Relaxed structures from a DFT study of HfI4 adsorbed on hydroxylated monoclinic HfO2(-111), with 2.3 terminal OH and 2.3 bridging OH per nm²

They can include metastable forms and reference structures, such as a clean host or a free molecule. Learned potentials proposed many of the starting structures, and made any amorphous part.

A slab (H12Hf37I4O78), relaxed in r2SCAN+rVV10 with the first 45 atoms held:
131
Lattice="11.8704 0 0 -4.9449 11.0328 0 0 0 32" pbc="T T F"
H 5.751 0.775 5.004
H 0.148 4.439 5
H 6.411 8.122 5.001
O 6.536 0.742 5.556
O 0.933 4.409 5.553
O 7.196 8.091 5.554
H 7.313 2.317 5.789
H 1.708 5.995 5.787
H -3.897 9.674 5.787
O 7.827 3.063 6.194
O 2.221 6.74 6.193
O -3.384 10.418 6.194
O 10.59 0.437 6.717
O 4.985 4.115 6.717
O -0.62 7.793 6.717
O 4.18 0.523 6.891
O -1.425 4.201 6.891
O 4.84 7.878 6.891
O 1.743 1.992 7.309
Hf 9.5 2.307 7.263
O 8.008 5.67 7.308
Hf 3.895 5.984 7.263
O 2.403 9.348 7.307
Hf -1.71 9.662 7.263
Hf 6.26 0.164 7.485
O 8.253 0.694 7.528
Hf 3.756 2.563 7.468
Hf 0.655 3.841 7.484
O 2.648 4.372 7.528
Hf -1.849 6.241 7.467
Hf 6.92 7.519 7.484
O -2.957 8.05 7.527
Hf 4.416 9.918 7.467
Hf 0.508 0.409 7.787
Hf 6.774 4.087 7.787
Hf 1.168 7.764 7.787
O 5.817 2.115 8.188
O 0.213 5.793 8.187
O 6.478 9.47 8.187
O -0.555 2.245 8.378
O 5.71 5.923 8.378
O 0.104 9.6 8.378
O 8.502 3.201 8.729
O 2.897 6.879 8.728
O -2.708 10.556 8.728
O 3.705 2.753 9.426
O -1.914 6.432 9.433
O 4.362 10.129 9.446
O 6.619 0.147 9.798
O 1.002 3.836 9.783
O 7.269 7.506 9.795
O 0.204 0.298 9.944
O 6.468 3.969 9.935
O 0.863 7.654 9.94
Hf 5.508 1.965 10.293
Hf -0.127 5.655 10.284
Hf 6.148 9.347 10.319
Hf 5.996 5.951 10.535
O 4.221 0.414 10.629
Hf -0.276 2.278 10.569
O -1.38 4.084 10.632
O 4.008 5.366 10.649
O 4.883 7.774 10.614
Hf 0.387 9.64 10.567
O 9.63 1.675 10.678
Hf 2.908 7.192 10.738
O -1.592 9.03 10.671
Hf -2.7 10.834 10.748
Hf 8.513 3.483 10.76
Hf 2.766 3.796 10.937
Hf 8.377 0.11 11.017
Hf -2.862 7.475 10.988
O 1.792 1.798 11.309
O 8.024 5.454 11.35
O 2.418 9.155 11.353
O 7.249 1.942 11.515
O 1.618 5.634 11.517
O -3.976 9.314 11.521
O 4.566 3.027 11.814
O -1.058 6.662 11.839
O 5.233 10.365 11.904
O -0.263 2.507 12.607
O 5.951 6.188 12.563
O 0.347 9.891 12.594
O 3.189 7.179 12.87
O 8.818 3.506 12.955
O 2.417 3.672 13.027
O -3.228 7.329 13.049
O -2.488 10.895 12.961
O 3.07 10.979 13.111
Hf 1.514 1.725 13.429
Hf 7.721 5.355 13.502
Hf 2.074 9.029 13.498
O 5.599 1.379 13.727
Hf 1.993 5.615 13.681
Hf 7.597 1.895 13.838
Hf 4.532 3.236 13.765
O 0.023 5.031 13.841
Hf -1.119 6.884 13.793
O 6.271 8.763 13.774
Hf -3.586 9.234 13.877
Hf 5.095 10.507 13.917
O 6.52 3.75 14.009
Hf 5.004 7.137 14.031
O 0.916 7.405 14.013
Hf -1.302 3.492 14.124
Hf -0.631 10.854 14.117
O 9.727 1.488 14.311
O -1.522 8.855 14.259
O 3.982 5.258 14.414
O 0.332 0.13 14.468
O 3.291 1.764 14.459
O -2.356 5.391 14.498
O 3.872 8.935 14.521
O 0.527 2.637 15.093
O 6.628 6.332 15.07
O 1.067 10.046 15.088
H 7.194 7.064 15.496
H 1.589 10.777 15.524
O 7.306 1.243 15.715
O 8.027 8.341 15.677
O 1.74 5.037 15.842
H 1.163 4.252 15.939
Hf 0.225 1.215 16.391
H 8.009 1.294 16.372
H 2.535 4.858 16.359
H -3.189 8.414 16.377
I -2.105 10.855 16.855
I 9.883 3.291 16.991
I 5.293 10.306 17.18
I 1.24 2.525 18.669

A slab (H12Hf37I4O78), relaxed in r2SCAN+rVV10 with the first 45 atoms held:
131
Lattice="11.8704 0 0 -4.9449 11.0328 0 0 0 32" pbc="T T F"
H 5.751 0.775 5.004
H 0.148 4.439 5
H 6.411 8.122 5.001
O 6.536 0.742 5.556
O 0.933 4.409 5.553
O 7.196 8.091 5.554
H 7.313 2.317 5.789
H 1.708 5.995 5.787
H -3.897 9.674 5.787
O 7.827 3.063 6.194
O 2.221 6.74 6.193
O -3.384 10.418 6.194
O 10.59 0.437 6.717
O 4.985 4.115 6.717
O -0.62 7.793 6.717
O 4.18 0.523 6.891
O -1.425 4.201 6.891
O 4.84 7.878 6.891
O 1.743 1.992 7.309
Hf 9.5 2.307 7.263
O 8.008 5.67 7.308
Hf 3.895 5.984 7.263
O 2.403 9.348 7.307
Hf -1.71 9.662 7.263
Hf 6.26 0.164 7.485
O 8.253 0.694 7.528
Hf 3.756 2.563 7.468
Hf 0.655 3.841 7.484
O 2.648 4.372 7.528
Hf -1.849 6.241 7.467
Hf 6.92 7.519 7.484
O -2.957 8.05 7.527
Hf 4.416 9.918 7.467
Hf 0.508 0.409 7.787
Hf 6.774 4.087 7.787
Hf 1.168 7.764 7.787
O 5.817 2.115 8.188
O 0.213 5.793 8.187
O 6.478 9.47 8.187
O -0.555 2.245 8.378
O 5.71 5.923 8.378
O 0.104 9.6 8.378
O 8.502 3.201 8.729
O 2.897 6.879 8.728
O -2.708 10.556 8.728
O 3.701 2.76 9.43
O -1.904 6.439 9.432
O 4.36 10.133 9.437
O 6.621 0.151 9.793
O 1.009 3.838 9.791
O 7.27 7.502 9.791
O 0.202 0.304 9.943
O 6.465 3.972 9.934
O 0.866 7.654 9.944
Hf 5.504 1.97 10.291
Hf -0.119 5.655 10.287
Hf 6.147 9.345 10.308
Hf 5.991 5.952 10.54
O 4.225 0.412 10.6
Hf -0.273 2.287 10.574
O -1.384 4.088 10.599
O 4.88 7.77 10.6
Hf 0.393 9.642 10.567
O 9.637 1.684 10.706
O 4.002 5.363 10.664
Hf 2.908 7.192 10.742
O -1.577 9.023 10.685
Hf -2.692 10.838 10.745
Hf 8.513 3.493 10.757
Hf 8.372 0.117 11.007
Hf 2.762 3.793 10.962
Hf -2.855 7.468 10.978
O 1.774 1.789 11.328
O 8.021 5.463 11.345
O 2.424 9.158 11.354
O 7.245 1.954 11.511
O 1.615 5.638 11.537
O -3.969 9.309 11.498
O 4.556 3.009 11.827
O -1.057 6.629 11.857
O 5.203 10.346 11.868
O -0.231 2.628 12.62
O 5.946 6.185 12.569
O 0.375 9.929 12.594
O 8.831 3.537 12.947
O 3.21 7.199 12.887
O -2.386 10.878 12.916
O -3.205 7.337 13.041
O 2.419 3.681 13.053
O 3.083 11.005 13.101
Hf 1.498 1.661 13.441
Hf 7.72 5.366 13.496
Hf 2.119 9.053 13.508
Hf 2.006 5.628 13.697
O 6.254 8.726 13.73
O 5.607 1.392 13.767
Hf 7.604 1.919 13.826
Hf 4.516 3.226 13.781
Hf -1.117 6.908 13.807
Hf -3.612 9.261 13.797
O 0.906 7.449 13.934
Hf 5.151 10.551 13.866
O 0.263 0.072 13.957
O 6.517 3.768 13.998
O 0.054 5.063 14.014
Hf 5.007 7.153 14.043
Hf -1.296 3.486 14.13
Hf -0.61 10.845 14.104
O 9.701 1.557 14.322
O -1.535 8.885 14.343
O 3.976 5.242 14.435
O 3.281 1.728 14.467
O -2.358 5.392 14.504
O 3.906 8.975 14.56
O 6.652 6.357 15.082
O 1.089 10.052 15.108
O 0.536 2.512 15.171
H 7.195 7.111 15.48
H 1.609 10.787 15.531
O 7.354 1.308 15.731
O 7.97 8.487 15.656
O 1.872 5.582 15.949
H 8.116 1.28 16.319
H -3.194 8.549 16.304
H 2.601 5.183 16.442
H 1.054 5.306 16.388
Hf 0.438 1.823 16.922
I 2.696 0.049 17.085
I 10.054 3.62 17.184
I 5.603 10.694 17.179
I 1.774 3.46 18.722

A slab (H12Hf37I4O78), relaxed in r2SCAN+rVV10 with the first 45 atoms held:
131
Lattice="11.8704 0 0 -4.9449 11.0328 0 0 0 32" pbc="T T F"
H 5.751 0.775 5.004
H 0.148 4.439 5
H 6.411 8.122 5.001
O 6.536 0.742 5.556
O 0.933 4.409 5.553
O 7.196 8.091 5.554
H 7.313 2.317 5.789
H 1.708 5.995 5.787
H -3.897 9.674 5.787
O 7.827 3.063 6.194
O 2.221 6.74 6.193
O -3.384 10.418 6.194
O 10.59 0.437 6.717
O 4.985 4.115 6.717
O -0.62 7.793 6.717
O 4.18 0.523 6.891
O -1.425 4.201 6.891
O 4.84 7.878 6.891
O 1.743 1.992 7.309
Hf 9.5 2.307 7.263
O 8.008 5.67 7.308
Hf 3.895 5.984 7.263
O 2.403 9.348 7.307
Hf -1.71 9.662 7.263
Hf 6.26 0.164 7.485
O 8.253 0.694 7.528
Hf 3.756 2.563 7.468
Hf 0.655 3.841 7.484
O 2.648 4.372 7.528
Hf -1.849 6.241 7.467
Hf 6.92 7.519 7.484
O -2.957 8.05 7.527
Hf 4.416 9.918 7.467
Hf 0.508 0.409 7.787
Hf 6.774 4.087 7.787
Hf 1.168 7.764 7.787
O 5.817 2.115 8.188
O 0.213 5.793 8.187
O 6.478 9.47 8.187
O -0.555 2.245 8.378
O 5.71 5.923 8.378
O 0.104 9.6 8.378
O 8.502 3.201 8.729
O 2.897 6.879 8.728
O -2.708 10.556 8.728
O 3.707 2.755 9.426
O -1.913 6.434 9.433
O 4.362 10.129 9.447
O 6.62 0.147 9.798
O 1.003 3.837 9.783
O 7.269 7.506 9.795
O 0.203 0.297 9.944
O 6.468 3.969 9.935
O 0.863 7.654 9.941
Hf 5.507 1.965 10.293
Hf -0.126 5.655 10.284
Hf 6.148 9.347 10.319
Hf 5.995 5.951 10.536
O 4.221 0.414 10.626
Hf -0.276 2.278 10.567
O -1.381 4.085 10.627
O 4.008 5.366 10.65
O 4.883 7.774 10.615
Hf 0.388 9.64 10.568
O 9.63 1.675 10.678
Hf 2.907 7.191 10.739
O -1.591 9.029 10.674
Hf -2.699 10.833 10.748
Hf 8.513 3.483 10.76
Hf 2.766 3.797 10.938
Hf 8.378 0.11 11.018
Hf -2.861 7.474 10.988
O 1.792 1.798 11.306
O 8.024 5.455 11.35
O 2.419 9.154 11.354
O 7.248 1.942 11.515
O 1.617 5.634 11.52
O -3.976 9.313 11.522
O 4.564 3.025 11.816
O -1.059 6.657 11.841
O 5.234 10.366 11.906
O -0.262 2.513 12.603
O 5.951 6.188 12.564
O 0.35 9.896 12.593
O 3.192 7.179 12.873
O 8.819 3.507 12.954
O 2.418 3.673 13.029
O -3.226 7.328 13.05
O -2.485 10.894 12.959
O 3.071 10.98 13.111
Hf 1.515 1.726 13.425
Hf 7.722 5.354 13.502
Hf 2.076 9.031 13.499
O 5.599 1.38 13.731
Hf 1.994 5.616 13.686
Hf 7.598 1.896 13.836
Hf 4.531 3.233 13.769
Hf -1.119 6.885 13.794
O 6.271 8.763 13.775
O 0.027 5.036 13.862
Hf -3.585 9.234 13.875
Hf 5.097 10.509 13.918
O 6.519 3.75 14.008
Hf 5.005 7.138 14.032
O 0.914 7.41 14.003
Hf -1.297 3.49 14.125
Hf -0.63 10.854 14.118
O 9.724 1.49 14.307
O -1.521 8.856 14.261
O 3.981 5.256 14.419
O 0.34 0.127 14.468
O 3.288 1.76 14.462
O -2.356 5.388 14.499
O 3.874 8.938 14.525
O 0.523 2.63 15.077
O 6.628 6.331 15.071
O 1.069 10.047 15.089
H 7.195 7.061 15.496
H 1.591 10.778 15.523
O 7.31 1.247 15.715
O 8.03 8.338 15.674
O 1.771 5.13 15.875
H 1.12 4.446 16.111
Hf 0.26 1.227 16.389
H 8.015 1.295 16.37
H 2.577 4.918 16.363
H -3.186 8.413 16.374
I -2.099 10.839 16.869
I 9.911 3.294 17.002
I 5.316 10.327 17.188
I 1.338 2.632 18.595

A slab (H12Hf37I4O78), relaxed in r2SCAN+rVV10 with the first 45 atoms held:
131
Lattice="11.8704 0 0 -4.9449 11.0328 0 0 0 32" pbc="T T F"
H 5.751 0.775 5.004
H 0.148 4.439 5
H 6.411 8.122 5.001
O 6.536 0.742 5.556
O 0.933 4.409 5.553
O 7.196 8.091 5.554
H 7.313 2.317 5.789
H 1.708 5.995 5.787
H -3.897 9.674 5.787
O 7.827 3.063 6.194
O 2.221 6.74 6.193
O -3.384 10.418 6.194
O 10.59 0.437 6.717
O 4.985 4.115 6.717
O -0.62 7.793 6.717
O 4.18 0.523 6.891
O -1.425 4.201 6.891
O 4.84 7.878 6.891
O 1.743 1.992 7.309
Hf 9.5 2.307 7.263
O 8.008 5.67 7.308
Hf 3.895 5.984 7.263
O 2.403 9.348 7.307
Hf -1.71 9.662 7.263
Hf 6.26 0.164 7.485
O 8.253 0.694 7.528
Hf 3.756 2.563 7.468
Hf 0.655 3.841 7.484
O 2.648 4.372 7.528
Hf -1.849 6.241 7.467
Hf 6.92 7.519 7.484
O -2.957 8.05 7.527
Hf 4.416 9.918 7.467
Hf 0.508 0.409 7.787
Hf 6.774 4.087 7.787
Hf 1.168 7.764 7.787
O 5.817 2.115 8.188
O 0.213 5.793 8.187
O 6.478 9.47 8.187
O -0.555 2.245 8.378
O 5.71 5.923 8.378
O 0.104 9.6 8.378
O 8.502 3.201 8.729
O 2.897 6.879 8.728
O -2.708 10.556 8.728
O 3.69 2.77 9.432
O -1.89 6.457 9.446
O 4.364 10.127 9.425
O 6.61 0.144 9.769
O 1.008 3.841 9.802
O 7.285 7.502 9.806
O 0.207 0.312 9.936
O 6.463 3.985 9.943
O 0.866 7.641 9.948
Hf 5.489 1.972 10.287
Hf -0.125 5.668 10.315
Hf 6.163 9.331 10.289
Hf 0.395 9.628 10.539
O 4.221 0.409 10.597
Hf -0.273 2.292 10.562
O -1.387 4.088 10.604
Hf 5.995 5.97 10.588
O 4.88 7.771 10.58
O 9.638 1.688 10.698
Hf 8.499 3.496 10.74
O 4.008 5.359 10.691
Hf 2.922 7.182 10.749
O -1.574 9.022 10.696
Hf -2.699 10.838 10.742
Hf 8.36 0.124 10.96
Hf 2.76 3.789 10.979
Hf -2.837 7.466 11.019
O 8.051 5.472 11.341
O 2.434 9.149 11.328
O 1.763 1.792 11.353
O 7.226 1.948 11.467
O -3.972 9.319 11.493
O 1.63 5.621 11.566
O 4.526 2.988 11.839
O 5.217 10.359 11.821
O -1.031 6.595 11.931
O -0.221 2.659 12.627
O 5.993 6.255 12.601
O 0.386 9.913 12.554
O 8.769 3.468 12.899
O 3.263 7.235 12.931
O -2.41 10.899 12.909
O 3.069 11.024 13.028
O 2.396 3.648 13.108
O -3.169 7.389 13.087
Hf 1.515 1.673 13.47
Hf 7.704 5.366 13.465
Hf 2.131 9.048 13.477
O 5.591 1.376 13.692
Hf 2.119 5.638 13.714
Hf 7.557 1.895 13.797
Hf 4.508 3.202 13.799
O 0.921 7.405 13.846
O 6.267 8.774 13.777
Hf -3.623 9.302 13.832
Hf 5.15 10.57 13.775
Hf -1.112 6.974 13.923
O 0.249 0.147 14.016
O 6.505 3.748 13.988
Hf -0.589 10.829 14.029
Hf -1.406 3.409 14.054
O 4.093 5.211 14.238
Hf 5.026 7.215 14.221
O 9.67 1.532 14.327
O -2.305 5.338 14.338
O 0.132 4.962 14.405
O -1.531 8.956 14.355
O 3.91 9.1 14.489
O 3.27 1.653 14.569
O 6.833 6.378 15.037
O 1.067 10.037 15.065
O 0.466 2.646 15.274
H 1.597 10.758 15.508
H 7.286 7.042 15.597
O 7.295 1.236 15.686
O 2.111 5.511 15.846
O -3.838 8.804 15.758
H 0.274 1.906 15.87
H 8.011 1.286 16.327
Hf 0.467 4.564 16.424
H 2.895 5.843 16.368
H -3.087 8.746 16.355
I 9.696 3.484 17.053
I -0.645 7.076 17.093
I 4.51 7.277 17.121
I 1.775 3.362 18.502
